Relaxed structures from a DFT study of atomic Cl adsorbed on bare Au(111)

They can include metastable forms and reference structures, such as a clean host or a free molecule. Learned potentials proposed many of the starting structures, and made any amorphous part.

A slab (Au64Cl), relaxed in r2SCAN+rVV10 with the first 32 atoms held:
65
Lattice="11.5975 0 0 -5.7987 10.0437 0 0 0 24" pbc="T T F"
Au 0 1.674 5
Au 2.899 1.674 5
Au 5.799 1.674 5
Au 8.698 1.674 5
Au -1.45 4.185 5
Au 1.45 4.185 5
Au 4.349 4.185 5
Au 7.248 4.185 5
Au -2.899 6.696 5
Au 0 6.696 5
Au 2.899 6.696 5
Au 5.799 6.696 5
Au -4.349 9.207 5
Au -1.45 9.207 5
Au 1.45 9.207 5
Au 4.349 9.207 5
Au 1.45 0.837 7.367
Au 4.349 0.837 7.367
Au 7.248 0.837 7.367
Au 10.148 0.837 7.367
Au 0 3.348 7.367
Au 2.899 3.348 7.367
Au 5.799 3.348 7.367
Au 8.698 3.348 7.367
Au -1.45 5.859 7.367
Au 1.45 5.859 7.367
Au 4.349 5.859 7.367
Au 7.248 5.859 7.367
Au -2.899 8.37 7.367
Au 0 8.37 7.367
Au 2.899 8.37 7.367
Au 5.799 8.37 7.367
Au 2.847 0.025 9.707
Au 5.757 0.029 9.712
Au 8.657 0.021 9.704
Au 11.544 0.023 9.702
Au 1.399 2.532 9.707
Au 4.299 2.538 9.716
Au 7.201 2.53 9.712
Au 10.098 2.548 9.729
Au -0.06 5.054 9.749
Au 2.854 5.053 9.706
Au 5.75 5.053 9.707
Au 8.661 5.052 9.75
Au -1.496 7.547 9.75
Au 1.39 7.553 9.73
Au 4.301 7.566 9.703
Au 7.208 7.555 9.723
Au -0.04 1.673 12.11
Au 2.836 1.714 12.116
Au 5.712 1.721 12.111
Au 8.602 1.668 12.104
Au -1.525 4.062 12.086
Au 1.42 4.199 12.062
Au 4.28 4.214 12.115
Au 7.143 4.199 12.059
Au 2.878 6.727 12.109
Au 5.678 6.733 12.111
Au -3.113 6.815 12.09
Au 0.067 6.817 12.092
Au 4.277 9.246 12.113
Au -4.445 9.288 12.11
Au -1.516 9.286 12.056
Au 1.405 9.288 12.103
Cl -1.526 5.904 13.989

A slab (Au64Cl), relaxed in rev-vdW-DF2 with the first 32 atoms held:
65
Lattice="11.688 0 0 -5.844 10.1221 0 0 0 24.1872" pbc="T T F"
Au 0 1.687 5.039
Au 2.922 1.687 5.039
Au 5.844 1.687 5.039
Au 8.766 1.687 5.039
Au -1.461 4.218 5.039
Au 1.461 4.218 5.039
Au 4.383 4.218 5.039
Au 7.305 4.218 5.039
Au -2.922 6.748 5.039
Au 0 6.748 5.039
Au 2.922 6.748 5.039
Au 5.844 6.748 5.039
Au -4.383 9.279 5.039
Au -1.461 9.279 5.039
Au 1.461 9.279 5.039
Au 4.383 9.279 5.039
Au 1.461 0.844 7.424
Au 4.383 0.844 7.424
Au 7.304 0.844 7.424
Au 10.227 0.844 7.424
Au 0 3.374 7.424
Au 2.922 3.374 7.424
Au 5.844 3.374 7.424
Au 8.766 3.374 7.424
Au -1.461 5.905 7.424
Au 1.461 5.905 7.424
Au 4.383 5.905 7.424
Au 7.304 5.905 7.424
Au -2.922 8.435 7.424
Au 0 8.435 7.424
Au 2.922 8.435 7.424
Au 5.844 8.435 7.424
Au 2.881 0.024 9.798
Au 5.798 0.015 9.824
Au 8.708 0.023 9.806
Au 11.641 0.034 9.778
Au 1.408 2.555 9.778
Au 4.331 2.556 9.782
Au 7.264 2.561 9.787
Au 10.188 2.553 9.78
Au -0.049 5.1 9.806
Au 2.873 5.083 9.782
Au 5.795 5.09 9.792
Au 8.72 5.081 9.787
Au -1.497 7.624 9.824
Au 1.403 7.625 9.823
Au 4.339 7.623 9.781
Au 7.257 7.624 9.782
Au 5.779 1.768 12.149
Au -3.024 6.764 12.149
Au -0.07 1.727 12.205
Au 2.83 1.77 12.203
Au 8.723 1.769 12.196
Au -1.554 4.214 12.196
Au 1.422 4.218 12.201
Au 4.322 4.26 12.207
Au 7.221 4.266 12.203
Au -0.073 6.63 12.183
Au 2.894 6.764 12.152
Au 5.777 6.78 12.207
Au -4.5 9.317 12.203
Au 4.363 9.312 12.201
Au -1.669 9.399 12.181
Au 1.526 9.4 12.183
Cl -0.072 8.477 14.094

A slab (Au64Cl), relaxed in vdW-DF2 with the first 32 atoms held:
65
Lattice="12.3119 0 0 -6.1559 10.6624 0 0 0 25.4784" pbc="T T F"
Au 0 1.777 5.308
Au 3.078 1.777 5.308
Au 6.156 1.777 5.308
Au 9.234 1.777 5.308
Au -1.539 4.443 5.308
Au 1.539 4.443 5.308
Au 4.617 4.443 5.308
Au 7.694 4.443 5.308
Au -3.078 7.109 5.308
Au 0 7.109 5.308
Au 3.078 7.109 5.308
Au 6.156 7.109 5.308
Au -4.617 9.774 5.308
Au -1.539 9.774 5.308
Au 1.539 9.774 5.308
Au 4.617 9.774 5.308
Au 1.539 0.889 7.821
Au 4.617 0.889 7.821
Au 7.694 0.889 7.821
Au 10.773 0.889 7.821
Au 0 3.554 7.821
Au 3.078 3.554 7.821
Au 6.156 3.554 7.821
Au 9.234 3.554 7.821
Au -1.539 6.22 7.821
Au 1.539 6.22 7.821
Au 4.617 6.22 7.821
Au 7.694 6.22 7.821
Au -3.078 8.886 7.821
Au 0 8.886 7.821
Au 3.078 8.886 7.821
Au 6.156 8.886 7.821
Au 3.039 0.022 10.294
Au 9.17 0.013 10.309
Au 12.263 0.036 10.294
Au 1.483 2.69 10.294
Au 4.556 2.693 10.279
Au 7.661 2.694 10.294
Au 10.746 2.681 10.295
Au 3.026 5.349 10.281
Au 9.193 5.346 10.294
Au -0.044 5.38 10.309
Au 6.102 5.362 10.305
Au 4.576 8.033 10.281
Au 7.64 8.036 10.279
Au -1.557 8.041 10.42
Au 1.453 8.046 10.434
Au -0.048 10.656 10.42
Au 6.073 1.912 12.761
Au -3.236 7.112 12.761
Au 3.108 7.091 12.773
Au -0.066 1.815 12.9
Au 2.957 1.928 12.916
Au 9.214 1.919 12.872
Au -1.672 4.389 12.872
Au 1.554 4.421 12.901
Au 4.575 4.495 12.928
Au 7.585 4.506 12.872
Au -0.097 6.781 12.87
Au 6.09 7.119 12.928
Au -4.808 9.803 12.916
Au 4.643 9.772 12.901
Au -1.942 10.006 12.856
Au 1.774 10.021 12.87
Cl -0.08 8.931 14.559

A slab (Au64Cl), relaxed in RPBE with the first 32 atoms held:
65
Lattice="11.8724 0 0 -5.9362 10.2818 0 0 0 24.5688" pbc="T T F"
Au 0 1.714 5.119
Au 2.968 1.714 5.119
Au 5.936 1.714 5.119
Au 8.904 1.714 5.119
Au -1.484 4.284 5.119
Au 1.484 4.284 5.119
Au 4.452 4.284 5.119
Au 7.42 4.284 5.119
Au -2.968 6.855 5.119
Au 0 6.855 5.119
Au 2.968 6.855 5.119
Au 5.936 6.855 5.119
Au -4.452 9.425 5.119
Au -1.484 9.425 5.119
Au 1.484 9.425 5.119
Au 4.452 9.425 5.119
Au 1.484 0.857 7.542
Au 4.452 0.857 7.542
Au 7.42 0.857 7.542
Au 10.389 0.857 7.542
Au 0 3.427 7.542
Au 2.968 3.427 7.542
Au 5.936 3.427 7.542
Au 8.904 3.427 7.542
Au -1.484 5.998 7.542
Au 1.484 5.998 7.542
Au 4.452 5.998 7.542
Au 7.42 5.998 7.542
Au -2.968 8.568 7.542
Au 0 8.568 7.542
Au 2.968 8.568 7.542
Au 5.936 8.568 7.542
Au 11.822 0.036 9.924
Au 1.428 2.596 9.924
Au 4.397 2.597 9.929
Au 7.378 2.602 9.935
Au 10.348 2.594 9.927
Au 2.915 5.164 9.928
Au 5.884 5.171 9.94
Au 8.856 5.162 9.935
Au 4.406 7.746 9.927
Au 7.369 7.746 9.929
Au 2.931 0.021 9.951
Au 5.887 0.014 9.986
Au 8.836 0.02 9.96
Au -0.052 5.19 9.96
Au -1.52 7.747 9.986
Au 1.419 7.749 9.985
Au 5.869 1.809 12.33
Au -3.085 6.865 12.33
Au 2.949 6.866 12.331
Au -0.074 1.756 12.395
Au 2.868 1.804 12.392
Au 8.861 1.804 12.384
Au -1.584 4.276 12.383
Au 1.447 4.282 12.388
Au 4.389 4.329 12.398
Au 7.33 4.336 12.392
Au -0.078 6.716 12.386
Au 5.866 6.887 12.398
Au -4.58 9.466 12.392
Au 4.435 9.458 12.388
Au -1.715 9.559 12.384
Au 1.565 9.562 12.386
Cl -0.075 8.611 14.313

A slab (Au64), relaxed in rev-vdW-DF2 with the first 32 atoms held:
64
Lattice="11.688 0 0 -5.844 10.1221 0 0 0 24.1872" pbc="T T F"
Au 0 1.687 5.039
Au 2.922 1.687 5.039
Au 5.844 1.687 5.039
Au 8.766 1.687 5.039
Au -1.461 4.218 5.039
Au 1.461 4.218 5.039
Au 4.383 4.218 5.039
Au 7.305 4.218 5.039
Au -2.922 6.748 5.039
Au 0 6.748 5.039
Au 2.922 6.748 5.039
Au 5.844 6.748 5.039
Au -4.383 9.279 5.039
Au -1.461 9.279 5.039
Au 1.461 9.279 5.039
Au 4.383 9.279 5.039
Au 1.461 0.844 7.424
Au 4.383 0.844 7.424
Au 7.304 0.844 7.424
Au 10.227 0.844 7.424
Au 0 3.374 7.424
Au 2.922 3.374 7.424
Au 5.844 3.374 7.424
Au 8.766 3.374 7.424
Au -1.461 5.905 7.424
Au 1.461 5.905 7.424
Au 4.383 5.905 7.424
Au 7.304 5.905 7.424
Au -2.922 8.435 7.424
Au 0 8.435 7.424
Au 2.922 8.435 7.424
Au 5.844 8.435 7.424
Au 2.865 0.033 9.794
Au 5.788 0.033 9.795
Au 8.709 0.033 9.795
Au 11.631 0.033 9.795
Au 1.405 2.564 9.795
Au 4.326 2.564 9.795
Au 7.248 2.564 9.795
Au 10.171 2.564 9.795
Au -0.057 5.094 9.795
Au 2.865 5.093 9.795
Au 5.788 5.093 9.795
Au 8.709 5.093 9.795
Au -1.518 7.624 9.795
Au 1.405 7.625 9.795
Au 4.326 7.624 9.795
Au 7.248 7.624 9.795
Au -0.082 1.735 12.198
Au 2.84 1.735 12.198
Au 5.762 1.735 12.199
Au 8.684 1.735 12.199
Au -1.543 4.265 12.199
Au 1.379 4.265 12.199
Au 4.301 4.264 12.198
Au 7.223 4.264 12.199
Au -3.004 6.796 12.199
Au -0.083 6.796 12.199
Au 2.84 6.795 12.198
Au 5.762 6.795 12.199
Au -4.465 9.327 12.198
Au -1.544 9.327 12.198
Au 1.379 9.326 12.199
Au 4.3 9.326 12.198

A slab (Au64), relaxed in RPBE with the first 32 atoms held:
64
Lattice="11.8724 0 0 -5.9362 10.2818 0 0 0 24.5688" pbc="T T F"
Au 0 1.714 5.119
Au 2.968 1.714 5.119
Au 5.936 1.714 5.119
Au 8.904 1.714 5.119
Au -1.484 4.284 5.119
Au 1.484 4.284 5.119
Au 4.452 4.284 5.119
Au 7.42 4.284 5.119
Au -2.968 6.855 5.119
Au 0 6.855 5.119
Au 2.968 6.855 5.119
Au 5.936 6.855 5.119
Au -4.452 9.425 5.119
Au -1.484 9.425 5.119
Au 1.484 9.425 5.119
Au 4.452 9.425 5.119
Au 1.484 0.857 7.542
Au 4.452 0.857 7.542
Au 7.42 0.857 7.542
Au 10.389 0.857 7.542
Au 0 3.427 7.542
Au 2.968 3.427 7.542
Au 5.936 3.427 7.542
Au 8.904 3.427 7.542
Au -1.484 5.998 7.542
Au 1.484 5.998 7.542
Au 4.452 5.998 7.542
Au 7.42 5.998 7.542
Au -2.968 8.568 7.542
Au 0 8.568 7.542
Au 2.968 8.568 7.542
Au 5.936 8.568 7.542
Au 2.91 0.034 9.948
Au 5.879 0.034 9.949
Au 8.847 0.034 9.949
Au 11.814 0.034 9.949
Au 1.427 2.604 9.949
Au 4.394 2.604 9.949
Au 7.362 2.604 9.949
Au 10.331 2.604 9.949
Au -0.057 5.175 9.949
Au 2.91 5.174 9.949
Au 5.879 5.174 9.949
Au 8.847 5.174 9.949
Au -1.542 7.744 9.949
Au 1.427 7.745 9.949
Au 4.394 7.744 9.949
Au 7.362 7.744 9.949
Au -0.084 1.762 12.39
Au 2.885 1.762 12.39
Au 5.853 1.762 12.392
Au 8.821 1.762 12.392
Au -1.567 4.333 12.392
Au 1.401 4.333 12.392
Au 4.369 4.332 12.39
Au 7.337 4.332 12.392
Au -3.052 6.903 12.392
Au -0.084 6.903 12.392
Au 2.885 6.902 12.39
Au 5.853 6.902 12.392
Au -4.536 9.474 12.39
Au -1.568 9.474 12.39
Au 1.401 9.473 12.392
Au 4.368 9.473 12.39

A slab (Au64), relaxed in vdW-DF2 with the first 32 atoms held:
64
Lattice="12.3119 0 0 -6.1559 10.6624 0 0 0 25.4784" pbc="T T F"
Au 0 1.777 5.308
Au 3.078 1.777 5.308
Au 6.156 1.777 5.308
Au 9.234 1.777 5.308
Au -1.539 4.443 5.308
Au 1.539 4.443 5.308
Au 4.617 4.443 5.308
Au 7.694 4.443 5.308
Au -3.078 7.109 5.308
Au 0 7.109 5.308
Au 3.078 7.109 5.308
Au 6.156 7.109 5.308
Au -4.617 9.774 5.308
Au -1.539 9.774 5.308
Au 1.539 9.774 5.308
Au 4.617 9.774 5.308
Au 1.539 0.889 7.821
Au 4.617 0.889 7.821
Au 7.694 0.889 7.821
Au 10.773 0.889 7.821
Au 0 3.554 7.821
Au 3.078 3.554 7.821
Au 6.156 3.554 7.821
Au 9.234 3.554 7.821
Au -1.539 6.22 7.821
Au 1.539 6.22 7.821
Au 4.617 6.22 7.821
Au 7.694 6.22 7.821
Au -3.078 8.886 7.821
Au 0 8.886 7.821
Au 3.078 8.886 7.821
Au 6.156 8.886 7.821
Au 3.018 0.035 10.312
Au 6.097 0.035 10.313
Au 9.174 0.034 10.312
Au 12.251 0.035 10.311
Au 1.478 2.701 10.311
Au 4.557 2.701 10.312
Au 7.635 2.7 10.313
Au 10.713 2.7 10.312
Au -0.06 5.367 10.312
Au 3.018 5.367 10.312
Au 6.095 5.367 10.313
Au 9.174 5.366 10.312
Au -1.599 8.031 10.312
Au 1.479 8.031 10.312
Au 4.556 8.031 10.312
Au 7.635 8.031 10.312
Au -0.095 1.832 12.865
Au 2.984 1.831 12.862
Au 6.063 1.831 12.862
Au 9.141 1.83 12.861
Au -1.631 4.497 12.861
Au 1.447 4.495 12.864
Au 4.523 4.498 12.865
Au 7.6 4.498 12.863
Au -3.171 7.162 12.862
Au -0.093 7.162 12.864
Au 2.983 7.163 12.865
Au 6.061 7.162 12.865
Au -4.711 9.828 12.862
Au -1.634 9.829 12.861
Au 1.446 9.827 12.864
Au 4.525 9.827 12.864
